Relaxed point defects in CuGaTeS (Cc)

Each is one defect in a periodic cell, named by the atoms that it adds and removes. Nearby atoms may have rearranged, and its site needn't be the most stable one. Unless it was free, the lattice is the bulk crystal's, which may come from another functional.

Cu in place of one Ga atom (Cu13Ga11S12Te12, charge -1, atomic moments summing to 0.8 μB), loosely relaxed in r2SCAN:
48
Lattice="-3.9317 -8.0246 5.6159 3.9317 -8.0246 -5.6159 8.0978 -4.0123 5.6314" pbc="T T T"
Te 4.095 -8.952 -4.209
Cu 1.947 -9.19 -2.776
Ga 6.301 -8.884 -2.806
Cu 2.386 -4.775 -2.83
Te 2.124 -6.985 -1.457
Te 6.151 -11.091 -1.413
S 2.214 -11.021 -1.424
Ga 0.372 -11.232 0.014
Ga 8.347 -11.097 0.034
Cu 4.009 -10.83 -0.003
Ga 4.281 -7.166 -0.039
Cu 0.025 -6.828 -0.016
Ga 0.398 -3.116 -0.015
S 0.241 -13.034 1.392
Te 4.192 -12.984 1.426
S 8.26 -13.029 1.401
Te 0.184 -8.994 1.393
S 4.235 -9.032 1.402
S 0.24 -5.013 1.389
Te 4.194 -4.971 1.407
Te 8.251 -8.987 1.476
Cu 6.063 -17.263 2.835
Cu 2.01 -13.267 2.797
Ga 6.415 -12.915 2.821
Cu -1.958 -9.304 2.824
Cu 6.07 -9.273 2.767
Ga 2.385 -8.904 2.809
Cu 2.041 -5.241 2.8
Ga -1.601 -4.873 2.802
Ga 6.383 -4.9 2.83
S 2.27 -15.051 4.222
Te 6.234 -15.095 4.249
S -1.704 -11.058 4.246
Te 2.209 -11.091 4.23
S 6.285 -11.039 4.227
Te -1.771 -7.08 4.195
Te 6.248 -7.096 4.226
S 2.286 -7.028 4.218
Cu 8.112 -18.816 5.608
Cu 4.055 -14.887 5.65
Ga 4.425 -11.184 5.633
Cu 0.053 -10.787 5.648
Ga 0.424 -7.147 5.625
Cu 4.101 -6.804 5.614
S 4.327 -13.062 7.043
S 0.327 -9.002 7.046
Te 4.274 -8.977 7.038
S 2.356 -11.047 9.838

Ga in place of one S atom (Cu12Ga13S11Te12, charge +1), relaxed in r2SCAN:
48
Lattice="-3.9317 -8.0246 5.6159 3.9317 -8.0246 -5.6159 8.0978 -4.0123 5.6314" pbc="T T T"
Te 4.095 -8.848 -4.168
Ga 6.314 -8.892 -2.777
Ga 2.457 -4.897 -2.63
S 2.308 -10.918 -1.57
Te 6.162 -11.072 -1.388
Te 2.056 -7.091 -1.266
Ga 0.508 -11.227 -0.169
Ga 8.363 -11.075 0.042
Cu 4.004 -10.767 -0.022
Ga 0.29 -3.059 0.007
Ga 4.276 -7.163 0.079
S 8.211 -12.977 1.386
Te 4.158 -12.941 1.388
Te 0.137 -9.068 1.38
S 0.246 -4.949 1.395
Te 4.162 -4.934 1.421
Ga 0.495 -13.069 1.48
S 4.236 -9.035 1.455
Te 8.297 -8.946 1.523
Ga -1.615 -4.793 2.739
Cu 6.033 -17.194 2.826
Cu 9.997 -13.104 2.775
Cu 6.06 -9.212 2.823
Ga 2.335 -8.876 2.79
Cu 2.026 -5.216 2.819
Ga 6.373 -4.834 2.809
Ga 6.397 -12.862 2.852
Cu 2.392 -13.299 3.133
Te -1.709 -7.017 4.122
Te 6.254 -15.055 4.24
S 6.261 -10.996 4.249
S 2.268 -7.012 4.211
Te 6.203 -7.02 4.218
S -1.787 -10.957 4.278
Te 2.154 -11.042 4.26
S 2.272 -15.136 4.352
Cu 8.19 -18.967 5.444
Ga 4.403 -11.119 5.647
Ga 0.43 -7.145 5.625
Cu 4.073 -6.751 5.61
Cu 4.113 -14.856 5.674
Cu 0.003 -10.768 5.658
Cu 8.001 -10.805 5.727
S 4.302 -12.998 7.027
S 0.299 -8.985 7.049
Te 4.239 -8.913 7.028
Cu 6.098 -13.247 8.427
S 2.357 -10.967 9.836

Ga in place of one S atom (Cu12Ga13S11Te12, charge +3), relaxed in r2SCAN:
48
Lattice="-3.9317 -8.0246 5.6159 3.9317 -8.0246 -5.6159 8.0978 -4.0123 5.6314" pbc="T T T"
Te 4.095 -8.887 -4.16
Ga 6.32 -8.899 -2.762
Ga 2.352 -4.897 -2.616
S 2.283 -10.94 -1.514
Te 6.152 -11.082 -1.373
Te 2.081 -7.106 -1.263
Ga 0.422 -11.143 -0.173
Ga 8.354 -11.099 0.041
Cu 3.995 -10.753 -0.026
Ga 0.307 -3.093 -0.01
Ga 4.327 -7.129 0.085
Ga 0.536 -13.192 1.399
S 8.212 -12.98 1.422
Te 4.146 -12.922 1.372
Te 0.175 -9.03 1.386
S 4.262 -9.02 1.434
S 0.257 -4.951 1.409
Te 4.167 -4.921 1.431
Te 8.285 -8.924 1.498
Ga -1.628 -4.802 2.738
Cu 6.032 -17.221 2.82
Cu 10.025 -13.137 2.799
Ga 6.374 -12.844 2.848
Cu 6.051 -9.185 2.844
Ga 2.387 -8.863 2.807
Cu 2.035 -5.223 2.823
Ga 6.386 -4.842 2.793
Cu 2.337 -13.261 3.101
Te -1.728 -7.02 4.148
Te 6.209 -15.072 4.218
S 6.284 -10.985 4.236
S 2.279 -7.003 4.218
Te 6.212 -7.008 4.227
S 2.287 -15.11 4.319
S -1.737 -10.962 4.266
Te 2.154 -11.024 4.261
Cu 8.155 -19.045 5.418
Ga 4.417 -11.106 5.645
Ga 0.439 -7.144 5.63
Cu 4.072 -6.743 5.626
Cu 4.101 -14.827 5.673
Cu 0.017 -10.756 5.684
Cu 8 -10.803 5.726
S 4.327 -12.983 7.023
Te 4.233 -8.912 7.029
S 0.296 -8.977 7.061
Cu 6.114 -13.268 8.416
S 2.34 -10.984 9.833

Ga in place of one S atom (Cu12Ga13S11Te12, charge -1), relaxed in r2SCAN:
48
Lattice="-3.9317 -8.0246 5.6159 3.9317 -8.0246 -5.6159 8.0978 -4.0123 5.6314" pbc="T T T"
Te 4.113 -8.899 -4.195
Ga 6.331 -8.875 -2.793
Ga 2.499 -4.771 -2.848
S 2.218 -10.931 -1.546
Te 6.133 -11.094 -1.421
Te 2.092 -7.018 -1.362
S 6.283 -7.179 -1.198
Ga 0.359 -11.426 -0.104
Cu 3.955 -10.793 -0.058
Ga 8.329 -11.086 0.03
Ga 4.275 -7.201 0.007
Ga 0.313 -3.087 0.016
Te 0.123 -9.086 1.318
S 8.267 -13.007 1.353
Te 4.224 -12.933 1.41
S 4.181 -9.054 1.427
S 0.236 -4.982 1.383
Te 4.162 -4.972 1.402
Ga 0.636 -13.256 1.496
Te 8.191 -8.999 1.54
Cu 6.024 -17.191 2.821
Cu 10.034 -13.103 2.782
Ga 6.434 -12.856 2.796
Cu 5.975 -9.264 2.813
Ga 2.27 -8.952 2.755
Cu 2.03 -5.245 2.806
Ga 6.343 -4.865 2.818
Ga -1.612 -4.774 2.757
Cu 2.344 -13.453 3.049
Te -1.69 -7.021 4.099
Te 6.201 -15.027 4.201
Te 2.174 -11.145 4.214
S 2.259 -7.066 4.179
Te 6.206 -7.05 4.223
S -1.791 -10.957 4.278
S 6.256 -11.015 4.256
Cu 8.181 -19.063 5.358
Ga 4.386 -11.151 5.636
Cu 0.039 -10.796 5.624
Ga 0.437 -7.114 5.628
Cu 4.052 -6.791 5.59
Cu 8.061 -10.828 5.67
Cu 4.176 -14.857 5.762
S 0.308 -8.996 7.005
Te 4.24 -8.941 7.031
S 4.294 -12.997 7.072
Cu 6.134 -13.256 8.419
S 2.318 -10.983 9.811

Ga in place of one S atom (Cu12Ga13S11Te12, charge -3), loosely relaxed in r2SCAN:
48
Lattice="-3.9317 -8.0246 5.6159 3.9317 -8.0246 -5.6159 8.0978 -4.0123 5.6314" pbc="T T T"
Te 4.147 -8.913 -4.268
Ga 6.301 -8.855 -2.787
S 2.281 -10.854 -1.528
Te 6.14 -11.065 -1.375
Te 2.093 -6.962 -1.422
Cu 3.97 -10.781 0.009
Ga 4.242 -7.19 -0.015
Ga 0.553 -11.323 0.12
Ga 8.365 -11.06 0.051
Ga 0.37 -3.123 0.082
Ga 0.585 -13.372 1.349
S 8.306 -12.978 1.358
Te 0.128 -8.934 1.36
S 0.235 -5.014 1.44
Te 4.137 -4.966 1.387
Te 4.164 -12.923 1.49
S 4.158 -9.009 1.462
Te 8.189 -8.976 1.547
Ga -1.305 -12.73 2.681
Cu 10.104 -13.066 2.755
Ga 6.427 -12.881 2.803
Cu 5.98 -9.249 2.813
Ga 2.253 -8.878 2.815
Ga 6.316 -4.878 2.806
Cu 6.044 -17.124 2.87
Cu 2.042 -5.221 2.85
Ga -1.587 -4.748 2.851
Cu 2.195 -13.387 3.036
Te -1.758 -7.014 4.14
Te 2.195 -11.095 4.235
Te 6.245 -7.049 4.242
Te 6.299 -15.007 4.303
S -1.772 -10.951 4.296
S 6.228 -11 4.256
S 2.253 -7.01 4.267
S 2.325 -15.156 4.4
Cu 8.015 -18.952 5.419
Cu 8.061 -10.783 5.613
Cu 0.063 -10.742 5.633
Cu 4.093 -6.769 5.61
Cu 4.168 -14.849 5.73
Ga 4.38 -11.094 5.681
Ga 0.366 -7.074 5.654
S 4.281 -12.995 7.077
S 0.319 -8.954 7.05
Te 4.278 -8.883 7.096
Cu 6.117 -13.257 8.432
S 2.277 -11.009 9.755

Ga in place of one S atom (Cu12Ga13S11Te12, charge -2, atomic moments summing to 0.6 μB), loosely relaxed in r2SCAN:
48
Lattice="-3.9317 -8.0246 5.6159 3.9317 -8.0246 -5.6159 8.0978 -4.0123 5.6314" pbc="T T T"
Te 4.126 -8.91 -4.224
Ga 2.569 -4.725 -2.893
Ga 6.306 -8.849 -2.773
S 2.245 -10.884 -1.526
Te 6.139 -11.07 -1.388
Te 2.093 -6.969 -1.384
Ga 0.442 -11.352 0.016
Ga 8.35 -11.059 0.048
Cu 3.963 -10.77 -0.017
Ga 4.254 -7.178 0.007
Ga 0.343 -3.096 0.052
Ga 0.617 -13.307 1.416
S 8.287 -12.978 1.369
Te 0.133 -8.99 1.351
S 0.234 -4.985 1.414
Te 4.155 -4.952 1.405
Te 4.196 -12.91 1.457
S 4.173 -9.015 1.453
Te 8.194 -8.974 1.553
Cu 10.067 -13.071 2.787
Ga 6.429 -12.849 2.802
Cu 5.982 -9.245 2.82
Ga 2.268 -8.9 2.795
Cu 2.033 -5.222 2.831
Ga 6.334 -4.855 2.831
Ga -1.596 -4.753 2.815
Cu 6.03 -17.139 2.853
Cu 2.271 -13.4 3.057
Te -1.717 -7.013 4.124
Te 2.191 -11.1 4.243
S 2.26 -7.022 4.234
Te 6.228 -7.043 4.24
Te 6.249 -14.996 4.254
S 6.244 -10.995 4.267
S -1.78 -10.942 4.293
S 2.333 -15.161 4.422
Cu 8.118 -18.991 5.407
Cu 0.05 -10.751 5.64
Cu 4.078 -6.765 5.611
Ga 4.385 -11.106 5.67
Cu 8.063 -10.797 5.652
Ga 0.404 -7.079 5.652
Cu 4.172 -14.841 5.755
S 0.304 -8.958 7.043
S 4.285 -12.981 7.081
Te 4.262 -8.898 7.075
Cu 6.125 -13.251 8.424
S 2.307 -10.978 9.796

Ga in place of one Te atom (Cu12Ga13S12Te11, charge +3), relaxed in r2SCAN:
48
Lattice="-3.9317 -8.0246 5.6159 3.9317 -8.0246 -5.6159 8.0978 -4.0123 5.6314" pbc="T T T"
Te 4.053 -8.917 -4.175
Ga 6.326 -8.945 -2.863
Ga 2.24 -4.816 -2.833
Ga 1.512 -7.293 -1.671
Te 6.15 -11.122 -1.47
S 2.196 -11.049 -1.406
Ga 8.345 -11.14 -0.068
Cu 4.023 -10.841 -0.075
Ga 0.288 -11.173 -0.04
Ga 0.303 -3.099 -0.018
Ga 5.058 -7.178 0.384
Te 4.144 -12.986 1.349
S 0.273 -5.016 1.334
S 0.176 -13.01 1.433
S 8.203 -12.967 1.427
S 4.25 -9.078 1.353
Te 0.243 -8.956 1.364
Te 8.165 -8.961 1.387
Te 4.185 -4.972 1.374
Cu 9.959 -13.422 2.737
Cu 2.018 -13.184 2.745
Ga -1.625 -4.918 2.75
Cu 6.023 -17.247 2.806
Ga 6.289 -12.914 2.792
Cu -1.955 -9.238 2.792
Cu 6.04 -9.19 2.777
Ga 2.436 -8.845 2.83
Cu 2.047 -5.282 2.769
Ga 6.394 -4.825 2.847
S 2.289 -15.027 4.059
Te 6.165 -15.085 4.224
Te 2.221 -11.069 4.177
S -1.722 -11.024 4.223
S 6.241 -11.009 4.162
Te -1.811 -7.08 4.209
S 2.3 -7.001 4.23
Te 6.207 -7.043 4.214
Cu 8.085 -18.795 5.648
Cu 3.956 -14.774 5.605
Ga 4.383 -11.137 5.641
Cu 0.089 -10.808 5.575
Ga 0.416 -7.18 5.595
Cu 4.101 -6.77 5.641
Cu 7.889 -10.842 5.674
S 4.315 -13.029 7.035
S 0.324 -9.048 6.989
Te 4.245 -8.943 7.037
S 2.37 -10.989 9.839

Ga in place of one Te atom (Cu12Ga13S12Te11, charge -1), relaxed in r2SCAN:
48
Lattice="-3.9317 -8.0246 5.6159 3.9317 -8.0246 -5.6159 8.0978 -4.0123 5.6314" pbc="T T T"
Te 4.056 -8.853 -4.092
Ga 6.358 -8.828 -2.774
Ga 2.394 -5.103 -2.558
S 2.254 -11.063 -1.41
Te 6.181 -11.071 -1.438
Ga 2.025 -7.281 -1.386
Ga 4.205 -7.294 -0.239
Ga 0.385 -11.166 0.012
Ga 8.366 -11.073 0.018
Cu 4.06 -10.796 0.007
Ga 0.327 -3.04 0.036
S 0.273 -5.024 1.318
Te 4.199 -5.038 1.305
S 0.253 -12.994 1.387
Te 4.208 -12.978 1.404
S 8.232 -12.998 1.387
Te 0.222 -8.959 1.42
S 4.322 -9.051 1.459
Te 8.265 -8.934 1.459
Cu 6.061 -17.252 2.812
Cu 2.046 -13.269 2.785
Cu 9.947 -13.35 2.825
Ga 6.397 -12.899 2.823
Cu -1.966 -9.26 2.814
Cu 6.128 -9.24 2.829
Ga 2.466 -8.899 2.8
Cu 2.085 -5.222 2.751
Ga -1.579 -4.917 2.771
Ga 6.343 -4.87 2.774
Te 6.274 -15.079 4.23
S 2.36 -15.024 4.229
Te 2.191 -11.077 4.212
S 6.251 -11.042 4.228
Te -1.771 -7.078 4.213
S 2.295 -7.005 4.194
Te 6.245 -7.04 4.225
S -1.769 -10.992 4.278
Cu 8.105 -18.799 5.61
Ga 4.388 -11.17 5.62
Cu 8.087 -10.881 5.557
Cu 0.053 -10.814 5.648
Ga 0.45 -7.138 5.614
Cu 4.1 -6.78 5.599
Cu 4.131 -14.822 5.652
S 4.33 -13.012 7.042
S 0.327 -9.004 7.017
Te 4.284 -8.959 7.024
S 2.36 -11.03 9.821

Ga in place of one Te atom (Cu12Ga13S12Te11, charge -3), relaxed in r2SCAN:
48
Lattice="-3.9317 -8.0246 5.6159 3.9317 -8.0246 -5.6159 8.0978 -4.0123 5.6314" pbc="T T T"
Te 4.017 -8.898 -4.116
Ga 6.289 -8.822 -2.782
Ga 2.423 -5.161 -2.49
Te 6.172 -11.077 -1.434
S 2.227 -11.026 -1.412
Ga 1.95 -7.285 -1.438
Ga 4.05 -7.263 -0.243
Cu 0.01 -14.778 0.013
Ga 0.406 -11.142 0.035
Ga 8.359 -11.094 0.039
Cu 4.037 -10.788 0
Ga 0.451 -3.047 0.023
S 8.23 -13.054 1.348
S 0.3 -5.042 1.319
Te 4.231 -5.021 1.345
S 0.25 -12.979 1.391
Te 4.207 -12.986 1.404
Te 0.203 -8.899 1.38
S 4.299 -9.051 1.468
Te 8.269 -8.956 1.481
Cu 6.075 -17.246 2.81
Cu 2.041 -13.278 2.791
Ga 6.429 -12.897 2.821
Cu -1.929 -9.235 2.761
Cu 6.113 -9.247 2.832
Ga 2.422 -8.92 2.772
Cu 2.099 -5.242 2.757
Ga -1.509 -4.868 2.809
Ga 6.362 -4.863 2.796
Cu 9.953 -13.228 2.873
Te 6.267 -15.073 4.239
S 2.304 -15.037 4.24
Te 2.184 -11.085 4.212
S -1.689 -10.998 4.179
S 6.283 -11.045 4.243
Te -1.796 -7.093 4.219
S 2.277 -7.043 4.196
Te 6.282 -7.049 4.239
Cu 8.166 -10.771 5.518
Cu 4.098 -14.86 5.639
Ga 4.403 -11.175 5.61
Ga 0.417 -7.163 5.609
Cu 4.101 -6.825 5.576
Cu 0.046 -10.815 5.656
S 4.34 -13.031 7.024
S 0.308 -9.006 7.043
Te 4.31 -8.985 7.032
S 2.367 -11.008 9.852

Ga in place of one Te atom (Cu12Ga13S12Te11, charge +2, atomic moments summing to 0.7 μB), relaxed in r2SCAN:
48
Lattice="-3.9317 -8.0246 5.6159 3.9317 -8.0246 -5.6159 8.0978 -4.0123 5.6314" pbc="T T T"
Te 4.039 -8.9 -4.17
Ga 6.32 -8.932 -2.869
Ga 2.317 -4.962 -2.694
Ga 1.615 -7.275 -1.648
Te 6.151 -11.112 -1.478
S 2.183 -11.061 -1.418
Cu 4.016 -10.847 -0.087
Ga 0.293 -11.173 -0.023
Ga 8.335 -11.118 -0.039
Ga 0.308 -3.077 -0.024
Ga 5.113 -7.194 0.418
S 4.227 -9.079 1.342
S 0.261 -5.007 1.32
S 0.188 -12.998 1.406
Te 4.153 -12.983 1.355
S 8.196 -12.987 1.399
Te 0.213 -8.956 1.376
Te 8.204 -8.973 1.427
Te 4.185 -4.984 1.362
Cu 2.014 -13.185 2.735
Ga -1.63 -4.915 2.747
Cu 6.025 -17.238 2.806
Cu 9.943 -13.398 2.753
Ga 6.313 -12.907 2.796
Cu 6.029 -9.182 2.755
Ga 2.406 -8.853 2.82
Cu 2.039 -5.274 2.755
Ga 6.382 -4.81 2.845
S 2.29 -15.025 4.059
Te 6.168 -15.072 4.228
Te 2.211 -11.071 4.175
S -1.742 -11.011 4.227
S 6.235 -10.996 4.157
Te -1.812 -7.079 4.194
S 2.28 -7.002 4.212
Te 6.207 -7.033 4.203
Cu 8.09 -18.789 5.631
Cu 3.955 -14.809 5.635
Ga 4.384 -11.144 5.625
Cu 0.078 -10.797 5.568
Ga 0.404 -7.168 5.594
Cu 4.088 -6.778 5.61
Cu 7.908 -10.85 5.652
S 4.3 -13.022 7.028
S 0.32 -9.039 6.987
Te 4.241 -8.948 7.02
Cu 6.122 -13.258 8.423
S 2.357 -10.981 9.842

Ga in place of one Te atom (Cu12Ga13S12Te11, charge -2, atomic moments summing to 0.6 μB), loosely relaxed in r2SCAN:
48
Lattice="-3.9317 -8.0246 5.6159 3.9317 -8.0246 -5.6159 8.0978 -4.0123 5.6314" pbc="T T T"
Te 4.059 -8.892 -4.121
Ga 6.331 -8.828 -2.774
Ga 2.415 -5.135 -2.523
Te 6.18 -11.075 -1.435
S 2.246 -11.04 -1.422
Ga 1.977 -7.275 -1.401
Ga 4.124 -7.269 -0.241
Cu 0.015 -14.789 -0.008
Ga 0.398 -11.159 0.013
Ga 8.363 -11.089 0.033
Cu 4.049 -10.792 0.002
Ga 0.375 -3.05 0.023
S 0.276 -5.018 1.334
Te 4.216 -5.027 1.331
S 0.255 -12.987 1.379
Te 4.208 -12.979 1.409
S 8.236 -13.03 1.366
Te 0.204 -8.943 1.406
S 4.308 -9.05 1.461
Te 8.27 -8.955 1.47
Cu 6.068 -17.251 2.812
Cu 2.041 -13.273 2.787
Ga 6.42 -12.895 2.82
Cu -1.957 -9.25 2.793
Cu 6.117 -9.251 2.825
Ga 2.439 -8.918 2.78
Cu 2.092 -5.228 2.754
Ga -1.559 -4.884 2.786
Ga 6.352 -4.863 2.784
Cu 9.962 -13.259 2.856
Te 6.264 -15.079 4.234
S 2.329 -15.03 4.233
Te 2.186 -11.084 4.216
S -1.736 -10.996 4.24
S 6.273 -11.043 4.24
Te -1.772 -7.077 4.209
S 2.288 -7.027 4.186
Te 6.259 -7.048 4.225
Cu 4.107 -14.853 5.649
Ga 4.398 -11.175 5.612
Cu 8.127 -10.815 5.559
Ga 0.445 -7.143 5.615
Cu 4.097 -6.803 5.583
Cu 0.049 -10.812 5.657
S 4.33 -13.025 7.031
S 0.321 -9.001 7.029
Te 4.293 -8.969 7.023
S 2.364 -11.021 9.839

Ga in place of one Cu atom (Cu11Ga13S12Te12, charge +2), loosely relaxed in r2SCAN:
48
Lattice="-3.9317 -8.0246 5.6159 3.9317 -8.0246 -5.6159 8.0978 -4.0123 5.6314" pbc="T T T"
Te 4.128 -9.021 -4.148
Ga 2.246 -4.922 -2.769
Ga 6.414 -8.861 -2.741
Te 6.167 -11.084 -1.409
S 2.215 -11.019 -1.418
Te 2.139 -7.083 -1.362
Ga 0.332 -11.11 -0.059
Ga 0.324 -3.193 -0.065
Ga 0.103 -14.919 -0.018
Cu 4.022 -10.798 -0.024
Ga 4.364 -7.159 0.031
Ga 8.313 -11.159 0.081
S 0.239 -13.044 1.386
Te 4.178 -12.962 1.406
S 8.246 -13.046 1.418
Te 0.189 -8.976 1.409
S 4.259 -9.035 1.406
Te 8.179 -8.947 1.422
S 0.234 -5.001 1.412
Te 4.191 -4.953 1.421
Ga -1.663 -4.807 2.743
Cu 6.075 -17.27 2.829
Cu 2.04 -13.259 2.798
Cu 10.024 -13.224 2.834
Ga 6.386 -12.892 2.823
Cu 6.041 -9.257 2.819
Ga 2.408 -8.902 2.811
Cu 2.041 -5.237 2.804
Ga 6.424 -4.937 2.773
Te -1.707 -7.09 4.144
Te 6.219 -15.097 4.21
S 2.282 -15.023 4.227
S -1.719 -11.053 4.214
Te 2.208 -11.094 4.203
S 6.29 -11.036 4.224
Te 6.203 -7.077 4.222
S 2.276 -7.022 4.204
Cu 4.089 -14.816 5.609
Ga 4.425 -11.184 5.601
Cu 0.082 -10.827 5.614
Cu 8.074 -10.806 5.639
Cu 4.061 -6.797 5.619
Ga 0.509 -7.147 5.698
S 4.349 -13.042 7.018
S 0.341 -9.047 7.027
Te 4.24 -8.983 7.006
Cu 6.133 -13.321 8.408
S 2.363 -11.043 9.859
